Relaxed structures from a DFT study of antisite disorder in Al3Ir (P63/mmc); long-range order parameter 0.75, where 1 is ordered and 0 random

They can include metastable forms, forms that only their symmetry keeps from distorting, and reference structures, such as a clean host or a free molecule. Many lattices were held, and may come from another functional. Learned potentials proposed many of the starting structures, and made any amorphous part.

A periodic cell (144 Al and 48 Ir atoms), relaxed in PBEsol with the lattice free:
192
Lattice="-6.3813 11.0654 0.0349 13.1014 7.5711 0.0328 -0.0082 -0.0533 -15.5051" pbc="T T T"
Al 1.707 1.085 -15.151
Al 0.313 5.03 -15.095
Al -2.079 8.702 -14.96
Al 11.195 8.1 -14.921
Al 6.443 8.33 -14.887
Al 8.886 12.626 -14.941
Al 2.945 15.97 -14.869
Al 6.385 16.022 -14.915
Al 4.373 4.958 -14.825
Al 3.932 12.064 -14.761
Al 2.383 9.388 -14.597
Al 0.943 11.949 -14.492
Al 2.359 3.411 -13.946
Al 6.631 11.273 -13.86
Al 0.357 14.833 -13.93
Al -1.841 11.298 -13.797
Al 0.359 7.373 -13.698
Ir -0.01 9.733 -13.69
Ir -3.943 10.083 -13.671
Al -2.091 3.75 -13.58
Ir 2.238 5.81 -13.592
Al -2.014 6.311 -13.616
Ir 4.714 9.871 -13.628
Al 8.847 9.909 -13.584
Ir 6.966 13.679 -13.6
Al 0 2.268 -13.517
Ir 6.305 6.164 -13.493
Al 8.64 7.287 -13.538
Al -4.297 7.662 -13.356
Ir -1.715 13.659 -13.421
Ir 2.539 13.795 -13.39
Ir 4.55 17.22 -13.379
Al 4.138 7.426 -13.323
Al 6.815 18.276 -13.184
Al 4.795 14.753 -13.122
Ir 2.254 11.061 -12.467
Al 0.283 4.792 -12.302
Al 10.896 8.521 -12.347
Al 6.693 8.788 -12.309
Al -1.923 8.852 -12.29
Al -3.977 12.354 -12.295
Al 4.382 4.791 -12.235
Al 8.392 5.026 -12.184
Al 8.662 12.457 -12.207
Al 4.506 12.046 -12.074
Ir 2.059 8.367 -12.047
Al 0.54 12.911 -11.965
Ir 6.872 16.115 -11.794
Al 0.232 10.242 -11.174
Al -2.099 5.588 -11.086
Al 4.309 9.404 -11.129
Al -4.148 9.912 -11.129
Al 2.416 6.098 -11.027
Al 6.034 6.415 -10.975
Al 6.431 13.694 -11.006
Al -0.239 2.593 -10.865
Al 8.982 10.193 -10.873
Al -1.946 13.546 -10.907
Al 3.162 14.063 -10.857
Al 4.499 16.845 -10.924
Al 0.107 7.428 -10.617
Al 8.729 7.441 -10.61
Al 6.592 18.51 -10.334
Al 8.754 14.969 -10.156
Ir 10.854 8.728 -9.959
Al 2.414 11.464 -9.982
Ir 6.59 8.669 -9.891
Ir 1.973 1.115 -9.781
Al 6.578 3.943 -9.756
Ir 0.015 5.033 -9.776
Al -2.055 8.645 -9.701
Al 6.755 11.164 -9.695
Ir 8.909 12.549 -9.67
Al 2.084 3.609 -9.648
Ir 4.23 4.937 -9.634
Al 2.284 8.706 -9.565
Al -2.137 11.196 -9.568
Ir -0.002 12.439 -9.513
Ir 4.662 12.52 -9.479
Ir 2.475 16.108 -9.502
Al 6.568 16.085 -9.335
Al 10.85 11.031 -8.925
Al 4.64 7.4 -8.823
Al -1.999 6.222 -8.48
Al 7.263 6.635 -8.425
Al 8.671 9.094 -8.367
Al 0.15 10.03 -8.396
Al 4.457 14.872 -8.39
Al -0.101 1.785 -8.332
Al 4.47 2.678 -8.301
Al 2.071 6.196 -8.327
Al 10.734 6.772 -8.289
Al -4.511 9.89 -8.345
Al 4.614 10.125 -8.312
Al 6.815 13.506 -8.266
Al 1.997 13.642 -8.315
Al 0.003 4.689 -7.29
Al 2.277 1.325 -7.224
Al 4.331 5.055 -7.08
Al -2.093 8.645 -7.108
Ir 10.83 9.095 -7.13
Al 9.018 12.594 -7.077
Ir 6.494 8.672 -6.995
Al 2.266 8.894 -6.991
Al 0.047 12.365 -6.962
Al 4.109 12.53 -6.942
Al 2.542 16.067 -6.887
Al 6.534 16.019 -6.737
Al 6.519 11.163 -6.228
Ir 0.249 2.548 -5.911
Ir -1.95 6.18 -5.94
Al 6.572 6.345 -5.884
Al 0.172 7.343 -5.947
Al 4.367 7.687 -5.909
Al 8.771 9.743 -5.856
Ir -4.136 9.877 -5.88
Al -0.034 0.09 -5.839
Al -2.094 3.643 -5.795
Ir 11.036 6.461 -5.77
Ir 0.073 9.778 -5.829
Al -2.026 11.046 -5.784
Ir -2.119 13.44 -5.776
Ir 4.472 14.752 -5.796
Al 2.285 3.791 -5.726
Al 6.293 3.84 -5.67
Ir 2.354 6.241 -5.73
Al -4.157 7.394 -5.672
Ir 4.251 10.174 -5.695
Ir 1.921 13.605 -5.734
Ir 7 13.558 -5.743
Al 2.088 11.21 -5.468
Ir 8.6 7.365 -5.142
Al 0.044 4.912 -4.624
Al -4.214 12.249 -4.581
Al -2.008 8.64 -4.464
Al 2.264 8.458 -4.353
Al 6.305 8.942 -4.438
Ir 11.07 9.088 -4.428
Al 8.565 12.03 -4.438
Al 4.874 12.635 -4.409
Al 4.553 5.458 -4.296
Al -0.084 12.585 -4.302
Al 2.76 15.86 -4.327
Al 5.915 16.108 -4.169
Al -2.139 6.147 -3.405
Al -4.519 9.782 -3.398
Al 0.092 2.381 -3.301
Al 3.896 2.707 -3.262
Al 10.429 6.914 -3.26
Al 8.748 9.152 -3.286
Al 0.179 9.902 -3.272
Al 7.308 6.631 -3.224
Al 4.074 10.221 -3.238
Al 2.424 13.456 -3.208
Al 7.067 13.89 -3.248
Al 2.119 5.776 -3.137
Al 10.767 11.089 -2.746
Al 6.348 3.934 -2.642
Al 4.54 7.431 -2.29
Al 6.665 11.206 -2.216
Ir -0.16 4.787 -2.095
Ir -4.311 12.126 -2.07
Ir -1.841 8.565 -1.958
Al -2.123 11.029 -2.016
Ir 8.843 12.581 -1.965
Al 4.538 14.957 -2.015
Al 0.233 7.275 -1.923
Ir 2.331 8.747 -1.864
Ir 2.113 15.915 -1.854
Ir 6.96 16.039 -1.923
Ir 4.116 4.881 -1.84
Al -4.013 7.422 -1.842
Al 12.873 7.536 -1.808
Ir 6.683 8.689 -1.833
Ir 4.465 12.387 -1.838
Al 0.067 12.423 -1.703
Ir 10.648 8.915 -1.627
Al 1.948 3.536 -1.408
Al 2.311 11.188 -1.406
Al 8.754 7.397 -0.899
Ir 4.567 17.198 -0.886
Al -2.007 5.992 -0.762
Al 6.437 5.9 -0.674
Al -4.299 9.796 -0.673
Al 4.638 9.842 -0.681
Al 8.717 10.238 -0.739
Al 0.129 9.69 -0.638
Al 6.511 13.56 -0.592
Al -0.871 2.863 -0.542
Al 2.588 6.636 -0.482
Al -2.013 13.567 -0.455
Al 2.287 13.772 -0.531

A periodic cell (144 Al and 48 Ir atoms), relaxed in PBEsol with the lattice free:
192
Lattice="8.4468 -7.4449 7.6855 12.9455 0.1136 -7.8815 6.426 11.2261 7.6404" pbc="T T T"
Ir 12.91 0.396 -6.033
Al 14.912 1.354 -4.751
Al 10.867 1.154 -4.58
Al 17.066 2.16 -3.398
Al 10.534 -1.316 -3.31
Al 15.393 -1.109 -3.327
Al 12.927 0.224 -3.189
Al 12.888 2.898 -3.139
Al 17.264 7.613 -2.422
Ir 17.322 -2.473 -2.171
Al 13.028 -2.237 -2.161
Ir 14.952 1.329 -2.213
Ir 17.284 5.17 -2.185
Ir 13.024 5.267 -2.082
Al 8.607 0.113 -2.047
Al 4.253 0.151 -1.999
Ir 10.844 1.2 -2.042
Al 15.141 3.851 -1.992
Ir 6.403 1.241 -1.846
Al 15.122 -3.526 -1.659
Al 17.045 0.082 -1.427
Al 11.091 3.587 -1.302
Al 17.484 -4.752 -0.949
Al 17.543 2.917 -0.916
Al 19.266 -1.259 -0.837
Al 19.3 6.328 -0.838
Al 15.131 6.488 -0.815
Al 6.386 -1.198 -0.696
Al 11.431 -0.824 -0.732
Al 12.884 1.516 -0.694
Al 8.335 2.525 -0.671
Al 14.595 -0.531 -0.315
Al 15.257 2.114 0.318
Al 13.477 4.607 0.301
Al 19.248 -6.38 0.403
Al 14.916 9.016 0.39
Al 19.345 9.072 0.445
Al 8.54 -2.321 0.475
Al 16.987 -2.26 0.466
Al 21.342 -2.136 0.488
Al 19.067 1.176 0.477
Al 17.063 5.146 0.452
Al 13.02 -2.761 0.63
Al 2.253 1.083 0.576
Al 10.372 1.248 0.567
Al 6.434 1.071 0.716
Ir 16.709 0.229 1.145
Al 6.516 3.862 1.313
Al 10.515 3.933 1.334
Ir 12.585 0.058 1.388
Al 17.486 -4.807 1.521
Ir 17.332 2.882 1.52
Al 19.435 3.912 1.529
Al 12.864 7.495 1.483
Ir 21.551 2.729 1.611
Al 10.562 -1.333 1.725
Ir 19.333 6.37 1.686
Al 21.45 7.556 1.686
Ir 17.017 9.93 1.739
Al 21.111 -4.625 1.806
Ir 6.391 -1.477 1.843
Ir 19.278 -1.249 1.813
Al 12.821 2.511 1.805
Ir 14.988 6.234 1.785
Ir 10.649 6.393 1.822
Al 17.15 7.524 1.773
Ir 14.828 -1.619 1.947
Ir 2.262 -1.388 1.887
Al 21.207 0.301 1.923
Ir 8.545 2.346 1.908
Ir 13 -5.03 1.976
Ir 4.214 2.302 1.997
Al 10.727 -3.829 2.065
Al 4.342 -0.104 2.081
Al 15.306 -3.869 2.522
Al 8.409 -0.118 2.47
Al 15.137 3.719 2.518
Al 14.842 0.836 2.937
Al 8.521 4.959 2.872
Al 19.391 9.325 2.942
Al 23.617 1.358 2.964
Al 21.37 5.044 2.99
Al 12.797 5.238 2.987
Al 14.917 8.709 2.987
Al 4.322 -2.636 3.149
Al 21.511 -2.261 3.061
Al 17.057 -1.305 3.08
Al 18.312 1.169 3.103
Al 17.371 5.013 3.127
Al 10.883 8.814 3.05
Al 18.915 -3.452 3.194
Al 8.25 -2.823 3.236
Al 12.609 -1.83 3.234
Al 4.404 4.639 3.187
Al 14.82 -6.345 3.285
Al 10.961 0.889 3.288
Al 6.475 1.796 3.288
Ir 17.085 -5.252 3.911
Al 21.32 2.448 4.109
Al 23.604 -1.137 4.207
Al 23.388 6.347 4.174
Ir 10.145 -1.418 4.272
Al 19.555 -0.91 4.334
Al 9.028 2.745 4.289
Ir 16.694 2.707 4.318
Al 10.616 6.165 4.317
Al 15.203 6.439 4.304
Al 19.346 6.607 4.261
Al 6.046 -0.98 4.363
Al 12.654 2.767 4.445
Al 6.478 6.109 4.357
Al 12.881 9.991 4.366
Al 13.406 -4.505 4.489
Al 14.832 -1.586 4.542
Ir 13.1 0.288 4.954
Al 19.165 3.94 5.128
Al 17.185 -2.907 5.242
Al 10.674 -3.918 5.301
Al 6.462 -3.825 5.272
Al 8.493 0.131 5.446
Al 6.472 3.69 5.376
Ir 23.599 1.45 5.519
Ir 19.34 1.5 5.515
Ir 25.673 5.02 5.465
Al 12.806 7.528 5.498
Ir 12.555 -2.504 5.561
Al 17.321 -0.026 5.579
Al 15.125 1.33 5.642
Al 23.438 3.907 5.575
Al 15.028 4.015 5.554
Ir 8.595 5.024 5.601
Ir 12.814 5.097 5.586
Ir 21.356 5.231 5.567
Al 8.608 7.493 5.607
Ir 10.718 8.835 5.626
Ir 14.897 8.792 5.564
Ir 10.41 -6.378 5.736
Ir 17.173 5.388 5.716
Al 8.522 -2.433 5.808
Al 21.454 0.278 5.782
Ir 6.274 1.188 5.781
Ir 10.581 1.387 5.761
Al 6.454 8.861 5.76
Al 10.733 3.807 6.052
Al 17.182 7.811 6.108
Ir 15.091 -3.158 6.477
Al 17.325 2.766 6.757
Al 11.053 -1.043 6.893
Al 25.534 2.434 6.869
Al 21.128 2.847 6.864
Al 14.886 6.387 6.936
Al 8.638 -4.724 7.037
Al 19.411 -1.347 7.032
Al 14.055 -0.899 7.036
Al 12.781 1.803 7.046
Al 8.326 2.452 6.95
Al 19.279 6.055 7.014
Al 10.815 6.314 6.983
Al 8.709 9.925 6.96
Al 12.956 -4.669 7.12
Al 16.698 -1.604 7.724
Al 19.099 1.22 8.057
Al 13.016 4.651 8.063
Al 10.352 1.19 8.237
Al 8.629 5.008 8.151
Al 16.945 5.033 8.206
Al 21.601 5.235 8.152
Al 10.706 8.756 8.2
Al 15.198 1.347 8.289
Ir 12.747 -2.454 8.424
Al 10.671 -3.605 9.167
Al 19.33 3.832 9.177
Al 12.806 7.316 9.245
Ir 17.232 2.66 9.321
Al 12.657 -0.104 9.382
Ir 12.84 2.472 9.528
Ir 21.384 2.569 9.456
Al 10.724 3.73 9.458
Ir 14.964 6.137 9.496
Ir 10.624 6.195 9.522
Ir 10.356 -1.087 9.574
Ir 15.024 -0.988 9.605
Al 15.018 3.688 9.753
Al 23.462 3.908 9.813
Al 17.063 0.25 9.907
Al 12.674 5.057 10.749
Al 14.564 1.124 10.939
Al 17.469 4.997 10.892
Al 16.991 2.517 11.906
Al 14.898 5.616 12.022
Al 12.673 2.677 12.078
Al 14.812 3.879 14.468

A periodic cell (144 Al and 48 Ir atoms), relaxed in PBEsol with the lattice free:
192
Lattice="-6.3595 -10.9901 -0.0238 -13.1649 7.5841 -0.2705 -2.3785 -3.5471 -15.5855" pbc="T T T"
Al -20.037 -5.66 -15.413
Al -13.741 -2.414 -15.369
Al -17.056 -9.566 -15.341
Al -11.081 -6.121 -15.278
Al -17.105 -2.524 -15.312
Ir -15.283 -5.276 -15.18
Al -8.711 -1.493 -15.218
Al -15.407 1.588 -15.172
Al -13.354 -9.337 -14.944
Al -8.711 -9.018 -14.822
Al -11.005 -3.157 -14.824
Al -4.384 -2.616 -14.842
Al -17.448 -6.631 -14.683
Al -6.773 -6.023 -14.681
Al -19.656 -3.2 -14.184
Al -13.108 0.217 -14.155
Al -17.595 0.155 -14.133
Al -8.965 -4.642 -14
Al -10.71 -10.691 -13.895
Ir -15.576 -8.127 -13.928
Al -13.423 -6.833 -13.906
Ir -12.897 -4.385 -13.916
Ir -15.341 -0.889 -13.929
Ir -10.82 -0.788 -13.925
Al -13.16 2.829 -13.889
Ir -11.111 -8.161 -13.744
Al -6.625 -1.032 -13.709
Ir -8.638 -12.162 -13.582
Ir -17.526 -4.334 -13.592
Al -15.23 -3.398 -13.482
Al -15.414 3.978 -13.452
Ir -6.721 -8.303 -13.433
Al -4.427 -4.914 -13.448
Al -8.771 0.493 -13.263
Al -6.7 -3.657 -13.168
Al -8.877 -7.084 -12.899
Al -12.834 -2.125 -12.723
Al -15.81 -5.979 -12.609
Al -19.459 -5.525 -12.609
Al -9.065 -2.34 -12.626
Al -11.3 -5.697 -12.464
Al -17.56 -2.02 -12.547
Al -15.461 1.236 -12.5
Al -11.211 1.646 -12.529
Al -12.721 -9.596 -12.338
Al -4.487 -1.984 -12.326
Al -8.463 -10.038 -12.169
Al -6.293 -6.075 -11.937
Al -13.628 -4.446 -11.49
Al -15.228 -8.452 -11.431
Al -8.856 -4.833 -11.335
Al -15.206 -1.111 -11.273
Al -10.874 -0.877 -11.335
Al -10.639 -8.287 -11.219
Al -13.987 3.23 -11.244
Al -17.494 -4.395 -11.146
Al -6.863 -1.255 -11.067
Al -8.543 -12.826 -10.9
Al -6.493 -8.559 -10.914
Al -3.584 -4.351 -10.847
Al -13.169 -7.017 -10.553
Al -10.768 -10.826 -10.403
Al -11.119 -3.603 -10.412
Al -17.437 -7.19 -10.293
Al -6.647 -3.727 -10.062
Ir -13.149 -2.256 -10.09
Al -13.029 0.265 -10.064
Al -17.444 0.445 -10.11
Ir -19.416 -5.791 -10.019
Ir -15.323 -5.828 -10.042
Ir -8.951 -2.537 -10.046
Ir -10.776 1.317 -9.994
Ir -15.17 1.389 -10.011
Al -8.609 -7.16 -9.922
Ir -4.695 -2.217 -9.898
Ir -17.556 -2.043 -9.929
Al -13.002 -9.554 -9.783
Ir -8.711 -9.616 -9.667
Al -15.405 -3.331 -9.706
Al -8.786 -0.045 -9.696
Al -10.932 -6.081 -9.643
Al -6.579 -10.944 -9.507
Ir -6.459 -6.114 -9.445
Al -15.318 -8.204 -8.757
Al -13.097 -4.761 -8.771
Ir -2.384 -3.441 -8.758
Al -11.071 -1.308 -8.702
Al -13.101 2.743 -8.72
Al -17.518 -4.914 -8.612
Al -8.707 -4.792 -8.512
Al -15.4 -0.657 -8.544
Al -9.128 -11.89 -8.399
Al -10.816 -8.57 -8.413
Al -6.442 -8.429 -8.303
Al -4.649 -4.664 -8.334
Al -6.211 -1.125 -8.328
Al -13.362 -2.341 -7.513
Al -15.18 -5.817 -7.4
Al -17.312 -2.365 -7.431
Al -8.788 -2.272 -7.443
Al -11.012 1.235 -7.442
Al -15.372 2.155 -7.43
Al -13.735 5.209 -7.405
Al -6.793 1.541 -7.189
Al -8.722 -9.539 -7.038
Al -11.089 -6.127 -6.99
Al -6.646 -5.97 -6.962
Al -3.849 -2.686 -6.732
Al -11.109 3.851 -6.671
Ir -13.27 -4.625 -6.283
Ir -8.924 2.757 -6.282
Ir -17.488 -4.79 -6.163
Ir -10.997 -1.18 -6.184
Al -13.111 0.097 -6.151
Al -10.996 -3.612 -6.052
Ir -15.223 -1.055 -6.09
Ir -6.987 -0.94 -6.053
Ir -12.962 2.436 -6.098
Ir -8.695 -4.647 -6.007
Al -17.377 0.242 -5.957
Ir -11.031 -8.538 -5.9
Al -6.514 -3.394 -5.877
Al -4.658 -0.071 -5.85
Al -9.019 0.283 -5.888
Al -19.598 -3.509 -5.812
Al -15.436 -3.486 -5.769
Ir -2.363 -0.787 -5.84
Al -6.677 -8.4 -5.658
Ir -4.581 -4.94 -5.74
Ir -15.151 4.014 -5.637
Al -13.173 -7.143 -5.385
Al -9.036 -7.043 -5.361
Ir -17.841 -2.001 -5.053
Al -13.156 -2.219 -4.874
Al -8.949 -2.317 -4.773
Al -15.316 1.541 -4.834
Al -15.715 -6.218 -4.682
Al -10.745 1.944 -4.696
Al -12.913 4.697 -4.729
Al -6.666 1.216 -4.609
Ir -11.294 -5.621 -4.5
Al -8.836 -9.639 -4.315
Al -6.629 -5.864 -4.3
Ir -4.093 -2.361 -4.016
Al -13.477 -4.595 -3.72
Al -17.63 -4.372 -3.687
Al -6.526 -1.535 -3.673
Al -11.178 -0.854 -3.618
Al -13.079 1.997 -3.593
Al -15.394 -1.012 -3.485
Al -10.77 -7.999 -3.414
Al -8.977 -4.995 -3.419
Al -1.882 -1.146 -3.381
Ir -8.405 2.473 -3.381
Al -4.341 -4.959 -3.21
Al -15.191 3.884 -3.074
Al -6.009 -8.458 -3.048
Ir -8.264 -7.487 -2.978
Al -10.984 -3.629 -2.723
Al -4.395 -0.096 -2.652
Al -11.068 3.859 -2.493
Al -13.019 -6.858 -2.414
Ir -13.065 -2.362 -2.421
Al -8.871 0.196 -2.386
Ir -17.432 -2.355 -2.277
Ir -8.785 -2.284 -2.288
Ir -15.3 -5.871 -2.177
Ir -11.072 1.372 -2.206
Ir -15.2 1.536 -2.23
Al -6.464 1.48 -2.056
Ir -13.198 5.188 -2.135
Al -15.237 -3.438 -2.034
Al -6.837 -3.704 -1.867
Ir -10.724 -6.043 -1.777
Ir -8.678 -10.116 -1.734
Ir -6.116 -6.013 -1.69
Al -13.169 -0.028 -1.679
Al -17.256 0.139 -1.745
Al -6.413 -10.925 -1.624
Al -4.516 -2.537 -1.645
Al -17.302 -4.819 -1.005
Al -6.785 -1.007 -1.001
Al -9.089 2.677 -0.952
Al -13.224 2.832 -1.029
Al -10.816 -1.356 -0.919
Al -12.731 -4.354 -0.846
Ir -15.375 -1.253 -0.79
Al -9.829 -8.119 -0.748
Al -8.548 -5.624 -0.679
Al -2.214 -1.48 -0.615
Al -6.965 -8.114 -0.518
Al -3.926 -4.96 -0.451
